Relaxed point defects in ZrO2 (P42/nmc)

Each is one defect in a periodic cell, named by the atoms that it adds and removes. Nearby atoms may have rearranged, and its site needn't be the most stable one. Unless it was free, the lattice is the bulk crystal's, which may come from another functional.

N in place of one O atom (NO95Zr48, charge +2, atomic moments summing to 0.7 μB), loosely relaxed in r2SCAN:
144
Lattice="0 -7.2029 10.4561 7.2029 -10.8044 0 7.2029 10.8044 0" pbc="T T T"
O 4.482 -6.29 0.249
O 8.107 -6.277 0.238
O 4.52 -2.715 0.244
O 8.101 -2.698 0.236
O 11.693 -2.709 0.242
O 4.532 0.901 0.219
O 8.102 0.904 0.238
O 11.674 0.9 0.219
O 4.513 4.509 0.248
O 8.098 8.07 0.241
N 0.9 0.902 0.258
O 8.105 4.498 0.285
Zr 4.494 -4.503 1.296
Zr 8.102 -4.46 1.294
Zr 11.713 -4.503 1.293
Zr 0.897 -1.023 1.349
Zr 4.492 -0.932 1.3
Zr 8.099 -0.911 1.289
Zr 11.706 -0.93 1.301
Zr 4.509 2.732 1.31
Zr 8.107 2.706 1.318
Zr 11.705 2.734 1.309
Zr 8.105 6.265 1.324
Zr 8.107 -7.982 1.354
O 2.705 -4.504 2.344
O 6.298 -4.506 2.329
O 9.908 -4.505 2.326
O 6.304 -0.904 2.324
O 9.9 -0.903 2.325
O 6.305 2.702 2.342
O 9.904 2.703 2.341
O 6.299 6.302 2.341
O 6.299 -8.071 2.355
O 9.909 -8.068 2.36
O 2.701 -0.924 2.353
O 13.505 -0.926 2.358
O 8.103 -9.894 2.823
O 4.49 0.897 2.837
O 8.103 0.893 2.848
O 11.715 0.897 2.836
O 4.491 -6.311 2.863
O 8.104 -6.288 2.872
O 0.9 -2.71 2.866
O 4.503 -2.69 2.854
O 8.103 -2.71 2.852
O 11.701 -2.695 2.854
O 4.517 4.499 2.864
O 8.104 4.505 2.947
Zr 6.305 -9.889 3.894
Zr 2.719 -6.305 3.949
Zr 6.291 -6.299 3.912
Zr 9.919 -6.299 3.912
Zr 2.71 -2.676 3.911
Zr 6.296 -2.713 3.898
Zr 9.908 -2.713 3.898
Zr 13.493 -2.675 3.912
Zr 2.697 0.917 3.894
Zr 6.297 0.874 3.882
Zr 9.91 0.872 3.883
Zr 6.288 4.501 3.95
O 2.712 -0.871 4.947
O 6.279 -0.923 4.936
O 9.929 -0.925 4.937
O 6.291 -11.675 4.95
O 6.268 -8.094 4.953
O 9.931 -8.094 4.956
O 2.661 -4.476 4.964
O 6.265 -4.504 4.953
O 9.946 -4.504 4.953
O 13.549 -4.476 4.96
O 6.341 2.667 4.955
O 9.859 2.667 4.951
O 8.102 -9.883 5.446
O 8.102 0.825 5.445
O 4.481 -9.898 5.468
O 4.451 -6.302 5.466
O 8.102 -6.297 5.468
O 11.753 -6.302 5.465
O 4.472 -2.704 5.477
O 8.103 -2.715 5.461
O 11.739 -2.703 5.475
O 0.901 -2.631 5.454
O 4.518 0.906 5.469
O 8.102 4.499 5.673
Zr 8.104 -11.645 6.534
Zr 4.499 -8.107 6.515
Zr 8.105 -8.101 6.509
Zr 11.711 -8.107 6.518
Zr 4.493 -4.501 6.523
Zr 8.1 -4.5 6.515
Zr 11.709 -4.499 6.521
Zr 0.9 -4.398 6.46
Zr 8.102 -0.952 6.538
Zr 4.5 -0.894 6.486
Zr 11.706 -0.892 6.488
Zr 8.103 2.591 6.455
O 6.32 -8.172 7.545
O 9.886 -8.167 7.549
O 9.884 -4.435 7.549
O 6.282 -11.686 7.563
O 9.928 -11.68 7.561
O 2.636 -7.883 7.581
O 2.637 -4.723 7.589
O 13.569 -4.722 7.585
O 6.32 -4.439 7.552
O 6.279 -0.924 7.559
O 9.924 -0.919 7.561
O 6.365 2.921 7.585
O 4.665 -6.305 8.023
O 11.541 -6.299 8.022
O 8.105 -13.537 8.066
O 8.102 -9.949 8.09
O 4.443 -9.83 8.086
O 8.103 -6.304 8.062
O 4.447 -2.783 8.094
O 11.76 -2.781 8.092
O 8.103 -2.657 8.114
O 8.101 0.93 8.065
O 4.558 0.979 8.088
Zr 6.288 -9.901 9.111
Zr 9.917 -9.9 9.109
Zr 6.285 -2.708 9.12
Zr 9.921 -2.708 9.121
Zr 6.318 -13.5 9.162
Zr 2.686 -9.915 9.162
Zr 3.012 -6.308 9.152
Zr 6.382 -6.3 9.167
Zr 9.823 -6.3 9.167
Zr 13.193 -6.296 9.152
Zr 2.685 -2.702 9.168
Zr 6.318 0.896 9.167
O 0.899 -6.301 9.333
O 6.253 -15.305 10.217
O 6.307 -11.713 10.166
O 9.907 -11.709 10.163
O 2.747 -8.107 10.215
O 6.312 -8.107 10.165
O 9.896 -8.105 10.168
O 13.477 -8.097 10.224
O 2.73 -4.51 10.226
O 6.308 -4.5 10.176
O 9.894 -4.499 10.175
O 6.296 -0.897 10.168
O 9.903 -0.894 10.171

One interstitial H atom (HO40Zr20, charge +1), loosely relaxed in r2SCAN:
61
Lattice="3.6015 7.2029 -5.2281 3.6015 7.2029 5.2281 7.2029 -3.6015 -5.2281" pbc="T T T"
O 9.868 2.706 -8.091
O 8.106 4.551 -7.632
Zr 6.32 4.519 -6.557
Zr 9.889 4.511 -6.515
O 6.302 2.703 -5.533
O 9.918 2.692 -5.494
O 6.309 6.315 -5.509
O 9.932 6.319 -5.489
O 13.537 9.933 -5.488
O 8.098 0.918 -4.977
O 4.506 4.491 -4.988
O 8.105 4.515 -5.02
O 8.112 8.109 -5.034
O 11.72 8.118 -4.969
Zr 4.509 2.674 -3.954
Zr 8.092 2.732 -3.954
Zr 8.047 6.311 -3.953
Zr 4.459 6.214 -3.872
Zr 11.69 6.336 -3.881
Zr 8.102 9.884 -3.938
Zr 11.695 9.921 -3.939
Zr 8.137 -0.797 -3.839
O 6.326 -0.873 -2.869
O 2.725 2.645 -2.877
O 6.3 2.72 -2.914
O 9.888 2.817 -2.89
O 6.264 6.331 -2.883
O 9.854 6.256 -2.889
O 9.903 9.928 -2.906
O 6.338 9.948 -2.848
O 4.603 0.91 -2.434
O 8.149 0.936 -2.364
O 4.455 4.512 -2.378
O 7.99 4.531 -2.441
O 8.094 8.107 -2.4
O 11.685 8.06 -2.361
O 8.116 11.782 -2.372
O 4.498 8.147 -2.22
Zr 2.902 0.902 -1.371
Zr 9.692 4.505 -1.379
Zr 6.372 0.896 -1.309
Zr 2.657 4.485 -1.288
Zr 6.224 4.504 -1.316
Zr 6.311 8.102 -1.287
Zr 9.877 8.076 -1.32
Zr 6.347 11.716 -1.278
H 0.899 0.976 -0.521
O 6.308 2.702 -0.29
O 6.272 6.293 -0.271
O 9.893 6.29 -0.264
O 6.304 9.917 -0.254
O 2.697 2.691 -0.25
O 4.503 4.486 0.243
O 8.09 4.5 0.192
O 8.1 8.094 0.211
O 4.502 8.11 0.44
O 0.921 0.919 0.505
Zr 4.505 6.259 1.309
Zr 8.144 6.295 1.281
O 6.324 6.405 2.329
O 4.497 8.185 3.263

One interstitial H atom (HO96Zr48, charge -1), relaxed in r2SCAN:
145
Lattice="0 -7.2029 10.4561 7.2029 -10.8044 0 7.2029 10.8044 0" pbc="T T T"
O 4.674 0.795 0.171
O 0.73 0.867 0.191
O 8.111 -6.384 0.273
O 4.468 -6.289 0.27
O 8.148 -2.762 0.28
O 4.508 -2.7 0.258
O 11.678 -2.738 0.274
O 8.118 0.888 0.281
O 11.679 0.874 0.283
O 4.52 4.44 0.31
O 8.111 4.498 0.267
O 8.104 8.116 0.263
Zr 4.398 2.528 1.247
Zr 8.304 -8.236 1.322
Zr 8.111 -4.592 1.3
Zr 11.712 -4.573 1.32
Zr 4.511 -4.506 1.296
Zr 0.929 -0.894 1.288
Zr 4.477 -0.928 1.314
Zr 8.097 -0.949 1.277
Zr 11.722 -0.938 1.289
H 2.704 1.245 1.344
Zr 8.068 2.69 1.311
Zr 11.764 2.691 1.299
Zr 8.115 6.305 1.288
O 6.384 -8.103 2.301
O 2.713 -4.5 2.324
O 6.298 -4.456 2.321
O 9.893 -4.407 2.333
O 6.282 -0.862 2.31
O 9.91 -0.842 2.323
O 13.541 -0.838 2.316
O 6.232 2.737 2.324
O 9.906 2.712 2.323
O 6.343 6.386 2.307
O 9.98 -7.677 2.383
O 2.705 -0.988 2.377
O 8.159 -9.848 2.897
O 4.526 -6.318 2.864
O 8.093 -6.156 2.928
O 0.911 -2.69 2.882
O 4.511 -2.703 2.886
O 8.096 -2.613 2.894
O 11.722 -2.622 2.889
O 4.485 0.925 2.874
O 8.088 0.952 2.887
O 11.725 0.953 2.887
O 8.103 4.505 2.867
O 11.749 -6.016 2.991
Zr 6.318 -9.886 3.9
Zr 2.714 -6.33 3.892
Zr 6.321 -6.301 3.897
Zr 2.702 -2.716 3.913
Zr 6.309 -2.702 3.916
Zr 9.909 -2.675 3.888
Zr 13.521 -2.705 3.907
Zr 6.304 0.917 3.912
Zr 9.91 0.907 3.878
Zr 6.317 4.509 3.909
Zr 9.922 -6.249 3.956
Zr 2.725 0.868 3.956
O 6.34 -11.695 4.93
O 6.328 -8.09 4.941
O 9.905 -8.108 4.946
O 2.703 -4.527 4.924
O 6.297 -4.506 4.946
O 13.537 -4.493 4.949
O 6.27 -0.889 4.932
O 9.909 -0.884 4.944
O 9.908 2.687 4.946
O 9.902 -4.421 4.984
O 2.716 -0.902 4.966
O 6.285 2.714 4.951
O 4.537 -9.902 5.485
O 8.119 -9.906 5.502
O 4.497 -6.317 5.476
O 8.141 -6.288 5.515
O 11.668 -6.289 5.532
O 0.928 -2.701 5.492
O 4.496 -2.711 5.503
O 8.063 -2.683 5.5
O 11.747 -2.684 5.494
O 4.494 0.901 5.497
O 8.076 0.902 5.488
O 8.113 4.486 5.482
Zr 8.099 -11.706 6.53
Zr 4.517 -8.107 6.516
Zr 8.128 -8.095 6.526
Zr 11.69 -8.096 6.538
Zr 0.9 -4.511 6.507
Zr 4.511 -4.521 6.515
Zr 8.115 -4.481 6.537
Zr 11.695 -4.477 6.538
Zr 4.509 -0.907 6.533
Zr 8.103 -0.893 6.527
Zr 11.708 -0.894 6.518
Zr 8.093 2.699 6.524
O 6.315 -8.102 7.546
O 2.703 -4.511 7.529
O 13.507 -4.524 7.547
O 6.299 -11.704 7.55
O 9.905 -11.741 7.567
O 9.905 -8.152 7.571
O 2.706 -8.114 7.557
O 6.309 -4.527 7.555
O 9.907 -4.48 7.58
O 6.308 -0.898 7.55
O 9.907 -0.88 7.552
O 6.295 2.697 7.555
O 8.091 -13.519 8.104
O 4.51 -9.901 8.109
O 8.111 -9.942 8.111
O 0.904 -6.322 8.086
O 4.503 -6.318 8.078
O 8.137 -6.32 8.106
O 11.676 -6.321 8.113
O 4.515 -2.714 8.118
O 8.104 -2.702 8.112
O 11.704 -2.699 8.105
O 4.497 0.869 8.109
O 8.099 0.903 8.109
Zr 6.297 -13.544 9.147
Zr 2.699 -9.917 9.129
Zr 6.322 -9.946 9.135
Zr 2.703 -6.346 9.093
Zr 6.327 -6.345 9.131
Zr 13.488 -6.324 9.141
Zr 2.698 -2.703 9.118
Zr 6.285 0.872 9.143
Zr 9.906 -9.935 9.17
Zr 9.907 -6.312 9.176
Zr 6.305 -2.74 9.165
Zr 9.906 -2.724 9.158
O 6.16 -15.317 10.129
O 6.424 -8.168 10.143
O 2.732 -4.53 10.107
O 9.916 -11.759 10.184
O 6.314 -11.738 10.175
O 2.686 -8.096 10.19
O 9.891 -8.131 10.175
O 13.437 -8.147 10.158
O 6.349 -4.532 10.156
O 9.902 -4.51 10.177
O 6.303 -0.923 10.17
O 9.893 -0.893 10.16

One interstitial H atom (HO32Zr16, net moment 1 μB), relaxed in r2SCAN with the lattice free:
49
Lattice="-7.2122 -0.0014 -5.2377 0.0011 -7.2098 5.2343 -14.4244 14.4196 -10.4714" pbc="T T T"
Zr -20.732 13.5 -14.393
O -18.914 13.461 -13.373
O -18.949 9.914 -10.758
O -15.302 13.494 -10.754
O -15.458 9.915 -10.728
O -17.183 8.096 -10.183
Zr -17.126 6.309 -9.161
Zr -13.52 6.326 -9.158
Zr -13.52 9.914 -9.097
O -15.339 6.367 -8.138
O -11.701 6.367 -8.137
O -15.339 9.914 -8.128
O -11.701 9.914 -8.127
O -17.1 4.484 -7.566
O -13.52 4.643 -7.592
O -13.52 8.132 -7.562
H -13.519 2.703 -6.544
Zr -15.309 4.494 -6.543
Zr -11.732 4.494 -6.542
Zr -11.704 8.1 -6.542
O -11.581 2.705 -5.492
O -8.09 2.704 -5.522
O -11.738 6.284 -5.519
O -8.088 6.336 -5.518
O -13.519 0.95 -4.953
O -13.518 4.46 -4.953
O -9.856 0.886 -4.947
O -9.856 4.524 -4.946
Zr -6.308 2.703 -3.986
Zr -9.913 -0.901 -3.925
Zr -9.895 2.704 -3.926
O -8.127 -0.96 -2.902
O -8.063 2.705 -2.896
O -4.553 2.704 -2.895
O -6.308 0.766 -2.356
O -9.94 -2.726 -2.331
O -6.308 -2.725 -2.327
O -9.887 0.924 -2.33
Zr -8.125 -2.689 -1.307
Zr -4.492 -2.689 -1.306
Zr -8.097 0.918 -1.306
Zr -4.52 0.918 -1.305
O -4.527 -0.873 -0.283
O -6.307 -6.324 0.278
O -6.306 -2.687 0.28
O -2.76 -2.686 0.289
Zr -2.719 -4.506 1.309
O -2.728 -6.285 2.906
Zr -0.913 -6.32 3.929

One interstitial C atom (CO40Zr20), loosely relaxed in r2SCAN:
61
Lattice="3.6015 7.2029 -5.2281 3.6015 7.2029 5.2281 7.2029 -3.6015 -5.2281" pbc="T T T"
O 9.926 2.649 -8.108
O 8.104 4.403 -7.529
Zr 6.294 4.454 -6.533
Zr 9.909 4.524 -6.495
O 6.221 2.685 -5.461
O 9.961 2.692 -5.499
O 6.309 6.226 -5.485
O 13.592 10.004 -5.496
O 9.922 6.313 -5.423
O 4.442 4.495 -4.963
O 8.015 0.97 -4.911
O 8.138 4.483 -4.92
O 8.11 8.067 -4.95
O 11.774 8.127 -4.93
Zr 4.496 2.672 -3.939
Zr 8.069 2.71 -3.876
Zr 4.541 6.246 -3.89
Zr 8.132 6.299 -3.884
Zr 11.747 6.319 -3.949
Zr 8.108 9.852 -3.857
Zr 11.694 9.907 -3.873
Zr 8.018 -0.815 -3.746
O 9.845 2.494 -2.919
O 2.698 2.668 -2.897
O 6.333 6.29 -2.877
O 6.299 9.865 -2.851
O 6.208 -0.952 -2.774
O 6.285 2.746 -2.835
O 9.972 6.289 -2.818
O 9.899 9.851 -2.842
O 4.517 0.909 -2.395
O 4.522 4.548 -2.376
O 8.116 11.652 -2.35
O 8.035 0.85 -2.276
O 8.166 4.497 -2.295
O 4.474 8.077 -2.33
O 8.131 8.058 -2.319
O 11.727 8.136 -2.32
Zr 2.671 0.743 -1.46
Zr 2.755 4.567 -1.353
Zr 6.236 0.893 -1.255
Zr 6.339 4.459 -1.267
Zr 9.985 4.596 -1.324
Zr 6.3 8.108 -1.299
Zr 9.963 8.063 -1.259
Zr 6.31 11.767 -1.292
C 1.363 2.219 -0.534
O 2.715 2.636 -0.286
O 6.211 6.27 -0.273
O 6.278 9.915 -0.277
O 6.302 2.66 -0.221
O 9.683 6.284 -0.165
O 4.445 4.39 0.231
O 1.122 0.969 0.322
O 7.972 4.468 0.315
O 4.5 8.113 0.254
O 7.985 8.094 0.278
Zr 4.458 6.255 1.256
Zr 8.078 6.284 1.298
O 6.306 6.23 2.347
O 4.431 7.784 2.754

One interstitial C atom (CO96Zr48, charge +2), relaxed in r2SCAN:
145
Lattice="0 -7.2029 10.4561 7.2029 -10.8044 0 7.2029 10.8044 0" pbc="T T T"
O 7.516 -10.02 0.124
C 7.272 -8.763 0.242
O 4.486 0.873 0.214
O 11.732 0.938 0.24
O 8.092 4.497 0.245
O 4.67 -6.349 0.286
O 11.555 -2.765 0.277
O 8.13 -2.655 0.254
O 4.366 -2.629 0.282
O 8.105 0.924 0.274
O 4.422 4.449 0.291
O 8.101 8.06 0.261
O 7.98 -6.239 0.352
Zr 11.728 -0.928 1.239
Zr 4.509 -4.487 1.314
Zr 11.739 -4.531 1.323
Zr 8.135 -4.406 1.331
Zr 8.154 -0.872 1.324
Zr 4.582 2.638 1.267
Zr 8.11 2.719 1.317
Zr 8.13 6.265 1.301
Zr 0.973 -1.016 1.363
Zr 4.563 -0.887 1.354
Zr 11.65 2.687 1.379
Zr 8.34 -7.747 1.753
O 13.543 -0.777 2.27
O 6.313 2.742 2.342
O 6.368 6.441 2.311
O 6.3 -7.944 2.375
O 6.311 -4.479 2.355
O 9.933 -4.452 2.363
O 2.689 -4.425 2.361
O 6.348 -0.901 2.356
O 2.734 -0.849 2.371
O 9.938 -0.844 2.358
O 9.894 2.723 2.389
O 10.177 -7.957 2.545
O 8.203 -9.728 2.809
O 4.453 -6.22 2.886
O 4.529 -2.674 2.891
O 8.138 -2.669 2.875
O 0.936 -2.564 2.892
O 11.745 -2.617 2.87
O 4.556 0.871 2.851
O 8.123 0.925 2.878
O 11.734 0.989 2.886
O 8.122 4.534 2.853
O 4.604 4.719 2.924
O 8.165 -6.156 3.041
Zr 6.36 -9.877 3.869
Zr 2.742 -2.706 3.944
Zr 6.339 -2.686 3.934
Zr 9.951 -2.663 3.899
Zr 13.525 -2.688 3.922
Zr 2.774 0.9 3.948
Zr 6.347 0.895 3.931
Zr 9.932 0.9 3.928
Zr 6.354 4.506 3.946
Zr 2.685 -6.281 3.951
Zr 6.237 -6.267 3.952
Zr 10.07 -6.219 4.023
O 6.347 -11.658 4.921
O 13.538 -4.481 4.927
O 6.323 2.697 4.923
O 6.328 -8.091 4.964
O 9.903 -8.078 5.019
O 2.721 -4.497 4.988
O 6.288 -4.473 4.987
O 9.951 -4.428 5.009
O 2.7 -0.895 4.973
O 6.309 -0.887 4.968
O 9.929 -0.896 4.974
O 9.904 2.711 4.982
O 4.514 -9.899 5.486
O 8.132 -9.893 5.451
O 4.531 -6.305 5.486
O 11.71 -6.3 5.484
O 0.905 -2.704 5.522
O 4.486 -2.695 5.507
O 8.099 -2.691 5.485
O 11.765 -2.67 5.486
O 4.475 0.882 5.461
O 8.128 0.889 5.483
O 8.118 4.501 5.476
O 8.127 -6.271 5.562
Zr 8.096 -11.676 6.505
Zr 4.524 -8.115 6.517
Zr 8.098 -8.091 6.516
Zr 11.581 -8.134 6.496
Zr 4.493 -4.488 6.54
Zr 8.099 -4.477 6.546
Zr 11.675 -4.458 6.528
Zr 4.453 -0.907 6.547
Zr 8.098 -0.903 6.534
Zr 11.693 -0.881 6.53
Zr 8.153 2.697 6.504
Zr 0.857 -4.499 6.554
O 13.45 -4.7 7.47
O 6.262 2.641 7.457
O 6.299 -11.792 7.579
O 9.861 -11.772 7.584
O 9.843 -8.237 7.593
O 2.743 -8.146 7.587
O 6.304 -8.098 7.593
O 2.687 -4.562 7.615
O 6.303 -4.49 7.589
O 9.892 -4.479 7.616
O 6.281 -0.955 7.568
O 9.908 -0.903 7.583
O 11.545 -6.422 8.016
O 8.054 -9.975 8.093
O 4.509 -9.928 8.113
O 0.898 -6.418 8.087
O 4.523 -6.304 8.076
O 8.11 -6.312 8.134
O 4.455 -2.751 8.133
O 8.097 -2.688 8.107
O 11.714 -2.748 8.111
O 4.47 0.831 8.08
O 8.088 0.88 8.104
O 8.055 -13.64 8.168
Zr 13.363 -6.615 8.852
Zr 6.301 -9.832 9.128
Zr 2.753 -6.292 9.066
Zr 6.319 -6.313 9.141
Zr 6.281 -2.738 9.12
Zr 9.892 -2.711 9.127
Zr 6.273 0.766 9.096
Zr 6.279 -13.336 9.167
Zr 2.691 -9.888 9.17
Zr 9.878 -9.926 9.163
Zr 9.865 -6.273 9.205
Zr 2.652 -2.759 9.199
O 6.373 -15.48 9.906
O 13.263 -8.279 10.061
O 9.813 -11.759 10.181
O 6.23 -11.589 10.202
O 6.296 -8.091 10.215
O 9.91 -8.082 10.195
O 2.469 -8.004 10.195
O 6.29 -4.518 10.194
O 9.917 -4.473 10.248
O 6.237 -0.959 10.192
O 9.96 -0.938 10.19
O 2.561 -4.594 10.314

One interstitial C atom (CO96Zr48, charge +4), loosely relaxed in r2SCAN:
145
Lattice="0 -7.2029 10.4561 7.2029 -10.8044 0 7.2029 10.8044 0" pbc="T T T"
O 8.094 0.92 0.214
O 11.71 0.906 0.22
O 4.64 -6.395 0.279
O 8.072 -6.223 0.275
O 4.447 -2.743 0.304
O 7.986 -2.626 0.276
O 11.798 -2.631 0.266
O 7.967 4.41 0.271
O 4.52 4.588 0.272
O 8.159 8.064 0.304
O 1.523 0.79 0.458
O 3.872 0.796 0.465
C 2.697 0.063 0.625
Zr 8.104 -7.965 1.334
Zr 4.501 -4.599 1.305
Zr 8.077 -4.424 1.331
Zr 11.711 -4.424 1.331
Zr 8.174 -0.854 1.288
Zr 11.608 -0.869 1.301
Zr 4.476 2.842 1.332
Zr 8.084 6.21 1.305
Zr 4.801 -1.052 1.444
Zr 0.587 -1.049 1.443
Zr 8.084 2.671 1.378
Zr 11.684 2.664 1.374
O 2.694 -0.635 1.822
O 9.898 -4.578 2.334
O 9.895 -8.159 2.383
O 6.308 -8.111 2.377
O 2.694 -4.452 2.385
O 6.259 -4.46 2.381
O 9.887 -0.9 2.394
O 6.27 2.699 2.378
O 9.887 2.726 2.361
O 6.323 6.356 2.385
O 6.486 -0.972 2.472
O 13.307 -0.957 2.469
O 8.033 -10.06 2.905
O 4.487 -6.304 2.88
O 8.086 -6.344 2.859
O 8.134 -2.802 2.911
O 11.65 -2.779 2.899
O 0.911 -2.531 2.912
O 4.47 -2.531 2.914
O 4.555 0.739 2.908
O 8.104 0.942 2.879
O 11.671 0.941 2.881
O 4.499 4.466 2.855
O 8.094 4.505 2.878
Zr 2.69 -6.337 3.935
Zr 6.286 -6.326 3.947
Zr 9.895 -6.282 3.918
Zr 2.691 0.944 3.927
Zr 6.279 -9.906 3.965
Zr 2.692 -2.822 4.008
Zr 6.334 -2.713 3.976
Zr 9.893 -2.709 3.955
Zr 13.453 -2.708 3.976
Zr 6.3 0.893 3.97
Zr 9.886 0.887 3.971
Zr 6.296 4.479 3.95
O 2.688 -0.916 4.768
O 6.312 -11.705 5.027
O 6.305 -8.115 4.994
O 9.899 -8.084 4.976
O 2.688 -4.566 5.003
O 6.291 -4.511 4.997
O 9.901 -4.501 4.989
O 13.498 -4.507 4.995
O 6.269 -0.908 5.031
O 9.89 -0.914 5.006
O 6.278 2.685 4.992
O 9.884 2.686 4.957
O 4.484 -9.908 5.514
O 8.138 -9.898 5.498
O 4.525 -6.314 5.494
O 8.094 -6.296 5.469
O 11.704 -6.296 5.467
O 0.907 -2.718 5.495
O 4.47 -2.722 5.498
O 8.066 -2.689 5.504
O 11.721 -2.687 5.5
O 4.454 0.904 5.499
O 8.091 0.895 5.516
O 8.051 4.494 5.492
Zr 8.061 -11.701 6.524
Zr 8.114 -8.11 6.52
Zr 11.687 -8.11 6.518
Zr 0.823 -4.506 6.527
Zr 4.565 -4.509 6.53
Zr 8.116 -4.502 6.515
Zr 11.687 -4.497 6.516
Zr 4.532 -0.899 6.527
Zr 8.094 2.697 6.548
Zr 4.503 -8.11 6.55
Zr 8.095 -0.9 6.569
Zr 11.703 -0.9 6.569
O 9.898 -11.672 7.508
O 2.695 -7.886 7.49
O 2.695 -4.475 7.514
O 6.286 -11.642 7.621
O 6.319 -8.068 7.617
O 9.9 -8.123 7.59
O 6.358 -4.471 7.613
O 9.899 -4.452 7.592
O 13.445 -4.477 7.614
O 6.306 -0.841 7.625
O 9.896 -0.845 7.636
O 6.274 2.729 7.619
O 8.087 -13.485 8.102
O 8.083 -9.89 8.118
O 4.458 -9.825 8.139
O 8.159 -6.283 8.051
O 11.641 -6.283 8.051
O 0.824 -6.214 8.119
O 4.568 -6.212 8.122
O 4.505 -2.677 8.101
O 8.091 -2.65 8.128
O 11.702 -2.658 8.127
O 4.515 0.911 8.117
O 8.139 0.979 8.138
Zr 2.694 -6.072 8.87
Zr 9.902 -9.869 9.081
Zr 6.408 -6.3 9.051
Zr 13.391 -6.306 9.052
Zr 9.898 -2.762 9.108
Zr 2.692 -2.585 9.127
Zr 6.321 -13.536 9.19
Zr 2.699 -10.036 9.207
Zr 6.281 -9.911 9.154
Zr 9.902 -6.275 9.167
Zr 6.271 -2.724 9.185
Zr 6.319 0.898 9.151
O 2.707 -8.022 10.007
O 2.701 -4.356 10.135
O 6.581 -15.452 10.215
O 6.265 -11.694 10.196
O 9.892 -11.608 10.186
O 9.896 -8.095 10.22
O 6.027 -4.636 10.222
O 9.913 -4.498 10.223
O 9.905 -1.014 10.24
O 6.339 -0.887 10.202
O 6.149 -7.992 10.284
O 13.656 -8.002 10.278

One interstitial C atom (CO96Zr48, charge +1, atomic moments summing to 0.7 μB), loosely relaxed in r2SCAN:
145
Lattice="0 -7.2029 10.4561 7.2029 -10.8044 0 7.2029 10.8044 0" pbc="T T T"
O 4.431 0.898 0.211
O 8.062 4.493 0.246
O 4.392 -6.269 0.29
O 8.099 -6.219 0.313
O 4.489 -2.696 0.253
O 8.051 -2.685 0.265
O 11.792 -2.629 0.267
O 8.07 0.912 0.264
O 11.624 0.886 0.272
O 1.153 1.079 0.32
O 4.376 4.475 0.271
O 8.014 8.078 0.269
Zr 4.461 -4.485 1.318
Zr 11.702 -4.481 1.288
Zr 8.065 -4.431 1.34
Zr 0.869 -0.966 1.319
Zr 4.477 -0.89 1.275
Zr 8.068 -0.879 1.308
Zr 11.663 -0.865 1.336
Zr 4.505 2.674 1.317
Zr 8.075 2.706 1.3
Zr 11.627 2.714 1.292
Zr 8.075 6.274 1.282
Zr 7.971 -7.92 1.545
O 9.884 -8.035 2.341
O 9.882 -4.497 2.342
O 2.64 -4.435 2.331
O 6.264 -0.883 2.338
O 13.477 -0.863 2.344
O 2.681 -0.841 2.315
O 6.283 2.697 2.346
O 6.298 6.344 2.346
O 6.177 -8.025 2.449
O 6.268 -4.491 2.363
O 9.873 -0.912 2.353
O 9.846 2.707 2.353
O 8.043 -9.829 2.884
O 8.06 -6.283 2.946
O 4.432 -6.235 2.881
O 4.475 -2.679 2.872
O 8.075 -2.692 2.886
O 11.683 -2.702 2.888
O 0.878 -2.59 2.862
O 4.475 0.938 2.858
O 8.077 0.881 2.867
O 11.669 0.902 2.882
O 4.512 4.534 2.881
O 8.073 4.519 2.852
Zr 6.256 -9.915 3.944
Zr 2.651 -6.32 3.922
Zr 9.923 -6.29 3.933
Zr 2.687 -2.696 3.914
Zr 6.267 -2.695 3.916
Zr 9.882 -2.705 3.927
Zr 13.478 -2.707 3.913
Zr 2.659 0.905 3.895
Zr 6.279 0.89 3.912
Zr 9.863 0.885 3.924
Zr 6.298 4.514 3.923
Zr 6.202 -6.28 3.961
O 2.706 -4.502 4.93
O 2.683 -0.882 4.935
O 6.335 2.702 4.946
O 9.885 2.681 4.942
O 6.323 -11.717 4.962
O 6.305 -8.099 4.994
O 9.888 -8.099 4.952
O 6.272 -4.477 4.978
O 9.925 -4.496 4.974
O 13.501 -4.501 4.967
O 6.27 -0.908 4.954
O 9.927 -0.913 4.967
O 4.531 -9.928 5.482
O 8.104 -9.9 5.496
O 4.51 -6.315 5.466
O 8.1 -6.288 5.524
O 11.708 -6.312 5.496
O 0.92 -2.718 5.485
O 4.473 -2.695 5.488
O 8.109 -2.706 5.49
O 11.732 -2.71 5.507
O 8.1 0.846 5.469
O 4.503 0.904 5.468
O 8.112 4.505 5.466
Zr 8.12 -11.705 6.523
Zr 4.604 -8.129 6.503
Zr 8.141 -8.096 6.521
Zr 11.717 -8.121 6.517
Zr 0.96 -4.501 6.506
Zr 4.537 -4.495 6.511
Zr 8.139 -4.498 6.549
Zr 11.751 -4.503 6.543
Zr 4.543 -0.886 6.518
Zr 8.134 -0.918 6.54
Zr 11.746 -0.914 6.537
Zr 8.084 2.674 6.498
O 2.774 -8.145 7.514
O 2.728 -4.646 7.523
O 6.267 2.538 7.532
O 9.933 -11.766 7.559
O 6.334 -11.709 7.576
O 6.367 -8.17 7.584
O 9.939 -8.085 7.588
O 6.326 -4.5 7.578
O 9.947 -4.515 7.579
O 13.59 -4.537 7.6
O 6.326 -0.923 7.562
O 9.945 -0.947 7.576
O 0.883 -6.613 8.027
O 4.609 -6.377 8.025
O 8.141 -13.485 8.106
O 4.531 -9.932 8.095
O 8.153 -9.945 8.108
O 8.134 -6.297 8.124
O 11.779 -6.296 8.118
O 4.511 -2.743 8.094
O 8.132 -2.72 8.108
O 11.769 -2.746 8.13
O 4.491 0.841 8.108
O 8.14 0.874 8.099
Zr 2.8 -6.524 8.917
Zr 2.734 -9.959 9.115
Zr 6.332 -9.911 9.144
Zr 9.925 -9.843 9.135
Zr 9.96 -6.296 9.149
Zr 13.576 -6.185 9.123
Zr 6.336 -2.706 9.125
Zr 9.957 -2.706 9.145
Zr 2.749 -2.545 9.113
Zr 6.372 -13.516 9.184
Zr 6.361 -6.294 9.155
Zr 6.323 0.953 9.151
C 1.377 -4.999 9.902
O 2.658 -4.53 10.115
O 6.262 -11.716 10.188
O 9.946 -11.623 10.191
O 2.646 -8.17 10.151
O 6.281 -8.092 10.181
O 9.865 -8.099 10.202
O 13.665 -7.981 10.168
O 6.255 -4.499 10.197
O 9.882 -4.503 10.189
O 6.228 -0.925 10.166
O 9.852 -0.899 10.183
O 6.101 -15.28 10.296
